Relaxed structures: amorphous As40Ga27Se33

A learned potential made each cell by melting and quenching, and DFT then relaxed it at 0 K.

A cell of the glass, with its volume free (As39Ga27Se32), relaxed in r2SCAN+rVV10:
98
Lattice="13.6245 0 0 0 13.6245 0 0 0 13.6245" pbc="T T T"
Ga 10.482 11.643 0.094
As 3.63 2.499 0.233
Se 13.588 8.747 0.168
Ga 11.872 4.896 0.446
As 5.188 0.608 0.479
As 7.893 5.927 0.492
Ga 7.399 9.717 0.609
As 0.604 4.166 0.666
Ga 13.231 10.999 1.068
As 5.684 4.927 1.177
Ga 9.059 2.136 1.399
Se 7.2 12.052 1.632
As 9.413 13.114 1.769
As 7.663 7.791 2.133
Se 10.803 6.323 2.195
Ga 1.308 0.543 2.301
Ga 12.484 8.052 2.274
Se 1.469 11.66 2.35
Se 12.824 1.668 2.424
As 5.326 6.981 2.558
Se 11.388 10.161 2.618
Se 3.428 1.064 3.196
Se 8.727 3.159 3.484
Se 0.904 7.588 3.451
Se 4.126 9.909 3.601
Ga 10.121 5.018 4.079
Se 1.707 4.269 4.269
Ga 1.828 9.836 4.25
Ga 13.363 2.768 4.488
Ga 6.029 5.991 4.707
Se 7.668 9.966 4.733
As 10.586 12.902 4.654
Se 6.764 0.174 4.779
Ga 11.932 10.902 4.958
Ga 3.432 2.739 5.051
Se 5.727 3.605 5.21
Ga 0.37 6.067 5.383
Se 11.997 4.575 5.537
Se 8.416 6.132 5.528
Ga 8.381 12.255 5.518
Ga 5.326 9.73 5.629
As 0.641 11.444 5.642
Se 11.236 8.653 5.876
As 13.611 0.955 6.094
Ga 8.831 8.466 6.194
As 2.95 0.836 6.406
Se 4.942 7.364 6.418
Ga 5.201 13.506 6.526
As 11.355 0.289 6.719
Se 9.792 2.168 7.078
As 4.596 11.249 7.354
Se 0.829 6.943 7.511
Ga 5.739 3.566 7.753
Ga 12.617 8.421 7.925
As 0.137 10.66 7.932
Se 8.637 12.068 7.975
As 0.305 2.401 8.053
Se 3.437 4.16 8.154
Ga 6.398 6.889 8.363
Ga 8.278 0.808 8.473
Se 5.947 1.22 8.533
Se 8.022 8.716 8.512
Ga 6.607 10.764 8.499
As 2.662 1.914 8.62
As 7.693 4.843 8.568
As 12.106 12.265 9.031
As 2.229 10.223 9.275
Ga 10.939 2.221 9.352
As 12.96 0.912 9.724
Se 4.575 7.631 9.76
Se 11.693 4.379 9.871
Se 11.249 8.513 9.852
As 1.672 12.371 10.435
Se 9.102 1.363 10.612
Se 1.579 8.383 10.687
As 1.695 3.998 10.95
As 7.528 4.528 11.043
As 5.999 11.151 11.178
As 13.151 11.478 11.19
Ga 13.018 8.978 11.357
As 8.427 11.703 11.379
As 4.079 3.48 11.538
Ga 9.98 4.593 11.467
As 4.817 13.374 11.679
As 7.7 6.866 11.862
As 5.353 7.479 11.948
As 0.241 2.553 12.385
Se 11.012 6.517 12.532
As 2.788 12.331 12.616
As 1.508 5.83 12.66
As 9.308 9.81 12.675
As 4.07 5.53 13.01
As 5.157 9.749 13.035
As 12.531 12.804 13.141
Ga 8.157 13.272 13.199
As 1.82 0.903 13.437
Se 7.147 1.865 13.378
Se 10.615 2.887 13.355

A cell of the glass, with its volume free (As41Ga27Se34), relaxed in r2SCAN+rVV10:
102
Lattice="13.7891 0 0 0 13.7891 0 0 0 13.7891" pbc="T T T"
Ga 10.513 1.168 0.078
Se 3.853 0.116 0.185
As 8.95 13.028 0.222
Se 4.077 4.238 0.378
As 5.856 10.877 0.635
As 13.201 3.83 0.781
As 0.328 13.768 0.889
Ga 9.269 6.293 1.054
Se 7.293 2.054 1.321
Se 3.27 8.36 1.487
As 6.117 8.581 1.502
As 3.443 10.785 1.458
As 1.13 2.221 1.596
As 10.656 9.71 1.752
Ga 5.479 0.563 1.917
As 8.557 8.415 2.094
As 10.159 12.055 2.141
Ga 5.532 3.555 2.16
Se 13.371 7.699 2.221
Se 11.003 1.695 2.478
Ga 12.274 13.357 2.512
Se 9.93 4.756 2.659
Ga 13.494 5.305 2.722
As 6.28 12.214 2.684
Se 6.137 5.598 3.062
Ga 8.679 1.276 3.244
Ga 1.83 7.685 3.302
Se 4.351 1.989 3.61
Se 2.044 5.237 3.687
As 4.226 11.48 3.862
As 8.484 12.63 3.927
Ga 8.143 4.917 4.203
Se 13.537 12.015 4.164
As 8.805 8.29 4.625
Se 5.091 9.44 4.661
Se 12.306 5.343 4.926
As 11.246 7.636 5.033
Se 8.229 2.65 5.196
Se 12.698 1.84 5.512
Se 1.329 8.379 5.535
Ga 5.812 2.424 5.625
Ga 0.783 6.046 5.676
As 5.242 6.345 5.696
As 12.467 10.465 5.887
As 7.789 6.513 6.047
Ga 13.785 13.574 6.101
Se 2.146 1.023 6.432
As 9.764 12.99 6.352
Se 5.833 0.143 6.604
As 9.743 10.591 6.853
As 4.788 4.234 6.969
Ga 4.961 9.785 7.047
Ga 0.345 2.551 7.296
As 10.578 7.432 7.442
Se 1.213 4.815 7.724
Se 4.258 7.555 7.778
As 7.3 10.02 7.838
Se 3.144 11.284 7.757
As 13.323 11.787 7.763
As 10.694 4.956 7.926
Ga 3.736 13.69 7.869
Ga 7.961 13.673 7.93
As 11.224 12.949 8.424
Se 12.672 8.013 8.502
As 6.648 4.597 8.593
Se 9.086 1.747 8.843
Ga 12.913 5.625 8.858
Se 12.713 1.789 9.042
As 10.029 10.971 9.341
Ga 5.939 6.844 9.4
As 8.014 8.27 9.479
As 7.656 11.808 9.466
Se 9.501 5.381 9.979
Ga 2.598 10.939 10.229
As 3.431 0.559 10.262
As 5.796 3.204 10.42
Se 1.117 9.098 10.509
Se 1.456 13.034 10.492
Ga 7.915 2.132 10.861
Ga 0.125 2.164 11.047
As 2.5 2.686 11.05
As 13.245 4.538 11.128
Se 4.649 6.939 11.522
Se 4.613 10.88 11.477
Se 7.836 9.326 11.639
As 12.418 12.373 11.716
Ga 10.943 4.73 11.764
Ga 4.937 13.22 11.846
Se 7.237 13.773 11.772
As 10.028 11.875 12.156
Ga 5.528 4.757 12.26
Se 9.491 2.979 12.668
As 12.722 0.731 12.828
Ga 6.5 7.823 12.915
As 1.023 9.364 12.885
As 0.856 5.182 13.039
Se 7.705 5.728 13.036
As 10.833 9.746 13.083
Se 11.11 6.644 13.258
Ga 2.705 2.284 13.479
Ga 13.585 7.308 13.6
As 12.983 10.905 13.613

A cell of the glass, with its volume free (As39Ga27Se32), relaxed in r2SCAN+rVV10:
98
Lattice="13.5926 0 0 0 13.5926 0 0 0 13.5926" pbc="T T T"
Ga 4.334 5.806 0.05
As 1.497 9.466 0.036
Ga 2.883 12.705 0.027
As 0.631 11.792 0.339
Se 6.007 4.168 0.391
Se 7.07 0.801 0.688
Ga 10.427 10.982 0.691
Se 10.945 13.301 0.745
Se 2.151 4.896 1.009
Se 12.181 6.582 0.999
Se 8.046 10.491 1.089
Se 4.708 11.477 1.11
Se 3.347 1.298 1.168
Se 8.525 6.816 1.2
Se 13.385 2.218 1.484
Se 4.734 7.787 1.56
Ga 9.106 0.586 1.981
Ga 5.22 0.113 2.212
Ga 2.524 6.93 2.317
Ga 10.433 7.616 2.26
As 0.933 8.763 2.325
Se 9.719 3.017 2.395
Ga 1.367 0.754 2.498
Ga 6.804 7.274 2.749
As 0.498 12.047 2.79
Se 11.014 9.894 2.892
Ga 11.885 2.134 3.3
As 2.335 10.458 3.429
Ga 8.753 10.672 3.488
Se 6.396 5.072 3.693
Ga 8.746 4.48 4.097
As 9.171 13.075 4.178
Se 10.397 6.304 4.363
Se 12.693 4.136 4.629
Se 2.579 5.912 4.579
As 7.545 8.789 4.615
As 5.59 13.071 4.558
As 11.597 0.038 4.672
Se 1.86 1.507 4.796
Ga 1.418 3.811 5.228
As 12.885 8.61 5.305
Ga 4.775 5.426 5.524
As 1.575 9.524 5.607
As 7.543 0.554 5.694
Ga 4.102 1.074 5.678
As 9.438 7.781 5.99
Se 5.249 3.235 6.448
Se 8.949 3.833 6.439
As 0.487 11.587 6.494
Ga 11.408 3.449 6.579
As 11.843 10.503 6.612
Se 4.441 10.642 6.565
Ga 6.191 9.075 6.654
As 11.232 1.068 6.87
As 8.125 6.006 7.294
Se 5.01 6.991 7.33
As 7.683 12.132 7.3
As 13.156 7.231 7.368
Se 1.813 4.388 7.54
As 13.561 0.886 7.717
Se 3.386 0.525 7.899
Ga 3.467 9.009 8.068
Ga 3.638 2.875 8.242
Se 7.928 9.078 8.341
As 11.85 8.995 8.601
As 9.763 12.728 8.559
Se 11.884 4.399 8.752
As 1.516 7.758 8.823
As 1.301 11.485 8.811
Ga 0.305 3.023 8.932
As 5.944 12.566 9.108
As 6.628 1.311 9.231
As 8.795 5.388 9.63
As 13.231 13.102 9.742
As 8.968 1.023 9.941
As 0.284 9.598 9.914
Ga 10.18 3.314 10.208
Se 4.315 9.616 10.26
As 6.451 5.525 10.376
Ga 6.587 9.052 10.352
As 3.903 3.552 10.544
Ga 1.473 0.576 10.924
As 9.43 12.425 11.034
As 1.514 3.03 11.115
As 9.604 7.244 11.074
As 7.18 11.545 11.082
Se 13.144 6.527 11.323
Se 3.367 12.863 11.301
As 5.484 1.844 11.377
Se 3.403 6.705 11.66
As 7.092 3.667 11.928
As 7.227 7.309 11.957
Ga 1.504 5.403 12.278
Se 10.976 3.362 12.42
Se 11.049 9.728 12.36
Ga 11.049 5.75 12.512
Ga 12.976 8.409 12.985
Ga 6.68 12.107 13.449

A cell of the glass, with its volume free (As41Ga27Se34), relaxed in r2SCAN+rVV10:
102
Lattice="13.8286 0 0 0 13.8286 0 0 0 13.8286" pbc="T T T"
As 9.381 9.099 0.071
As 7.638 10.839 0.112
Ga 5.684 9.319 0.284
Se 12.496 2.045 0.385
As 1.477 12.541 0.564
Se 1.469 5.594 0.717
Ga 12.884 4.568 0.804
Se 5.397 13.516 0.869
As 6.074 7.015 0.954
As 8.508 6.954 0.978
As 0.342 10.471 1.229
Se 5.172 3.833 1.327
Ga 4.18 1.653 1.518
Ga 3.608 12.188 1.665
Se 9.246 3.442 1.98
Se 4.155 9.896 2.197
As 12.473 11.942 2.24
As 0.287 0.067 2.282
As 7.816 11.741 2.439
Ga 11.206 2.051 2.547
As 12.083 5.218 3.023
As 1.78 4.947 3.063
Ga 8.708 7.963 3.162
Se 9.657 10.335 3.235
As 0.134 6.71 3.458
As 3.813 6.307 3.612
Se 10.168 0.116 3.67
As 2.97 1.651 3.677
As 0.213 10.587 3.676
Ga 6.046 10.556 3.66
As 3.326 13.071 3.982
As 6.747 1.321 4.119
As 12.584 3.167 4.243
Ga 8.551 2.989 4.377
As 0.932 12.805 4.398
Se 7.422 5.128 4.82
Se 10.533 7.637 4.833
Se 6.867 8.538 4.768
Ga 4.984 4.671 5.012
As 4.754 2.269 5.22
Se 2.846 7.703 5.383
As 11.658 0.192 5.534
Ga 9.09 9.513 5.496
As 5.097 12.124 5.462
Ga 0.632 6.281 5.746
As 10.641 3.325 5.753
As 7.138 13.552 5.968
Se 11.987 11.521 6.206
Se 1.879 10.47 6.377
Ga 10.744 5.746 6.488
Se 1.435 4.274 6.758
Ga 7.462 5.011 7.257
As 10.046 0.295 7.402
Se 12.79 6.975 7.375
Ga 3.872 11.115 7.441
Se 5.017 5.171 7.539
Ga 3.974 7.331 7.519
Se 8.705 10.579 7.535
Ga 0.318 11.923 7.468
As 0.487 0.521 7.75
As 6.019 1.107 7.732
As 2.945 0.869 7.907
Se 5.399 9.279 7.992
As 10.656 11.829 8.246
Se 9.208 6.201 8.254
As 11.643 1.871 8.516
As 7.755 2.729 8.49
Ga 0.598 5.52 8.6
Se 2.097 7.542 9.02
As 3.665 12.764 9.289
Se 0.411 10.627 9.517
Se 3.055 2.521 9.623
As 6.102 13.302 9.612
As 13.467 0.993 9.98
As 9.834 2.744 9.979
Se 11.126 8.175 10.302
As 6.222 3.373 10.384
Ga 6.026 9.357 10.394
Se 13.571 4.573 10.545
Se 7.141 7.243 10.626
Se 7.905 10.771 10.727
Ga 0.062 12.612 10.945
As 9.807 0.583 11.238
Ga 12.714 9.763 11.191
As 5.877 1.144 11.443
Ga 2.66 7.64 11.369
Ga 12.598 6.5 11.504
Ga 8.982 8.739 11.533
Ga 3.236 1.122 11.596
As 2.576 12.644 11.568
Se 3.86 5.463 11.666
Se 4.163 9.513 11.974
Se 7.733 4.329 12.07
As 10.846 2.601 12.436
Se 0.474 8.125 12.379
Se 12.181 11.691 12.405
Ga 6.087 6.159 12.548
As 7.823 0.422 12.782
Se 11.315 5.798 13.339
Se 2.331 2.059 13.597
Ga 8.636 2.567 13.607
Ga 3.311 4.259 13.728

A cell of the glass, with its volume free (As39Ga27Se32), relaxed in r2SCAN+rVV10:
98
Lattice="13.5082 0 0 0 13.5082 0 0 0 13.5082" pbc="T T T"
As 12.289 7.125 0.009
Se 6.449 11.422 0.226
Se 4.201 1.267 0.4
Se 0.695 3.823 0.426
As 12.233 9.55 0.475
As 8.188 5.762 0.809
Se 7.881 1.718 1.16
As 12.681 12.439 1.355
Ga 10.02 9.293 1.486
Ga 4.491 8.01 1.562
Se 2.788 9.824 1.646
As 11.506 1.057 1.8
Se 3.894 5.617 1.755
Ga 13.099 2.79 2.416
Ga 1.563 5.112 2.446
Ga 6.768 10.713 2.492
Se 9.105 11.201 2.747
Se 1.919 13.253 2.723
Ga 4.103 0.826 2.751
Se 0.457 7.152 2.903
Se 11.073 4.164 2.969
Se 6.227 8.453 3.089
Ga 7.257 2.658 3.257
Se 9.779 7.664 3.275
Ga 3.26 11.346 3.526
Ga 11.839 6.389 3.676
Se 7.395 4.961 3.784
Se 5.421 12.365 3.77
Ga 5.02 4.948 3.873
Se 1.33 3.317 3.974
Se 5.003 2.43 4.227
Se 12.302 10.23 4.341
Se 8.854 1.347 4.594
Ga 9.93 9.76 4.706
Ga 0.889 13.076 5.001
Ga 10.506 3.117 5.182
As 12.047 12.542 5.219
As 3.033 7.955 5.493
Se 2.152 10.892 5.641
As 4.116 5.773 5.984
As 11.825 6.139 6.111
Se 8.228 10.724 6.219
Se 2.188 1.057 6.282
As 5.14 9.124 6.27
As 9.624 5.063 6.403
Se 12.031 1.797 6.485
As 6.292 6.893 6.521
As 10.779 8.257 6.61
As 7.848 0.995 6.79
As 12.919 9.198 7.27
Ga 2.658 12.584 7.415
Se 1.415 3.94 7.509
Ga 12.448 11.662 7.525
As 7.292 3.277 7.564
Ga 10.14 1.03 7.779
As 4.852 3.136 7.813
As 2.108 8.333 7.799
Se 4.916 12.858 8.212
Ga 9.086 10.454 8.432
Ga 2.077 5.992 8.533
As 4.429 8.857 8.673
As 10.168 4.959 8.844
As 12.562 5.725 8.801
As 9.853 8.111 8.895
Se 10.564 12.377 9.018
Se 0.719 12.536 8.999
As 6.094 7.003 9.063
As 4.398 5.171 9.187
As 0.581 2.69 9.356
As 12.228 8.131 9.531
Ga 4.709 1.487 9.639
Se 10.33 2.577 9.71
Ga 5.003 11.018 9.825
Ga 7.859 2.953 9.917
Se 7.392 10.844 10.357
As 2.6 2.388 10.81
As 13.073 4.376 10.895
As 1.482 5.851 10.921
As 7.815 5.135 10.995
Se 6.635 1.249 11.155
Ga 0.176 11.428 11.201
Se 1.721 9.624 11.439
As 3.527 4.576 11.53
Se 3.734 12.15 11.484
Ga 0.204 7.869 11.715
As 11.417 10.595 11.826
As 10.444 7.001 11.896
Ga 7.034 9.452 12.349
As 9.679 4.746 12.564
Se 4.823 8.325 12.554
As 11.624 1.121 12.785
As 6.211 5.099 12.869
As 0.315 13.424 12.862
Ga 1.924 1.815 13.162
Ga 6.252 2.653 13.24
Ga 4.154 10.614 13.223
As 8.713 8.015 13.319
As 10.652 12.388 13.347

A cell of the glass, with its volume free (As41Ga27Se34), relaxed in r2SCAN+rVV10:
102
Lattice="13.7701 0 0 0 13.7701 0 0 0 13.7701" pbc="T T T"
Se 8.773 7.633 0.046
As 5.934 9.986 0.274
Se 2.582 6.257 0.621
Ga 1.921 9.846 0.668
Se 4.051 13.72 0.716
As 7.845 0.278 0.813
As 9.977 12.715 1.065
Ga 1.008 4.349 1.169
As 0.726 7.745 1.243
Ga 6.039 12.439 1.403
Ga 2.054 12.782 1.733
Se 6.187 4.911 1.765
As 10.347 2.301 2.016
Ga 7.484 6.988 1.952
Ga 4.339 6.391 2.324
Se 5.569 8.596 2.301
Se 8.915 10.903 2.269
As 7.894 2.149 2.415
As 10.965 7.545 2.6
As 12.84 10.614 2.579
Se 2.817 10.685 2.803
Se 0.712 0.467 3.129
As 10.544 0.125 3.155
Se 0.676 4.297 3.529
Se 4.058 1.762 3.684
As 10.871 4.12 3.66
As 1.059 7.649 3.685
Se 5.697 12.059 3.717
Ga 12.6 12.759 3.727
As 8.87 7.241 3.935
As 11.319 9.44 4.111
As 0.85 10.064 4.146
Ga 8.052 12.266 4.067
Ga 2.777 3.704 4.514
As 12.511 7.285 4.527
As 7.844 0.929 4.561
As 8.666 4.889 4.588
Se 4.461 5.482 4.675
Ga 2.312 0.554 4.991
Ga 5.673 1.458 5.537
As 11.507 2.65 5.468
As 3.007 12.106 5.723
Se 5.935 9.197 5.895
As 3.516 8.907 6.193
Se 8.824 11.387 6.215
As 9.285 1.843 6.314
Se 12.374 12.814 6.284
Se 1.829 2.46 6.47
As 4.978 13.12 6.84
Ga 3.904 6.608 6.903
As 9.16 5.288 7.013
Ga 10.068 13.37 6.971
Se 5.694 3.244 7.088
As 11.534 4.56 7.097
As 9.392 7.825 7.123
Ga 6.538 11.253 7.116
Se 1.57 5.881 7.358
As 12.739 8.482 7.57
Ga 13.196 10.893 7.627
As 1.747 11.701 7.768
Ga 7.04 8.107 7.896
Ga 3.756 2.254 8.052
As 3.008 9.656 8.474
Se 5.555 6.391 8.604
Ga 1.102 7.995 8.727
As 10.902 2.875 8.764
As 13.675 1.143 9.025
As 4.775 0.271 9.088
As 10.881 8.229 9.137
Se 6.786 10.281 9.293
Se 9.775 13.505 9.424
Ga 1.131 4.725 9.482
As 8.699 3.506 9.69
As 12.989 3.23 10.103
As 11.304 5.996 10.059
Se 12.989 11.345 10.13
As 2.881 12.867 10.146
Se 2.9 3.165 10.166
Ga 8.31 11.837 10.513
Ga 12.111 13.606 10.48
As 1.598 1.078 10.81
As 8.987 5.737 10.823
Se 1.245 6.7 10.901
Ga 11.321 9.852 11.09
Se 6.497 12.873 11.695
As 9.413 2.385 11.762
Ga 12.736 6.609 11.957
Se 5.457 6.658 12.199
Se 9.474 10.747 12.214
Ga 7.301 1.312 12.321
As 7.099 8.334 12.294
Se 5.392 2.697 12.504
Ga 3.346 12.408 12.532
Ga 13.212 2.667 12.607
Se 12.146 0.503 12.784
Se 3.843 9.918 12.825
Se 12.449 8.757 12.863
As 9.069 4.535 12.997
Ga 6.596 4.666 13.066
Se 0.938 11.908 13.527
Se 1.582 2.454 13.698
Se 12.625 4.849 13.734
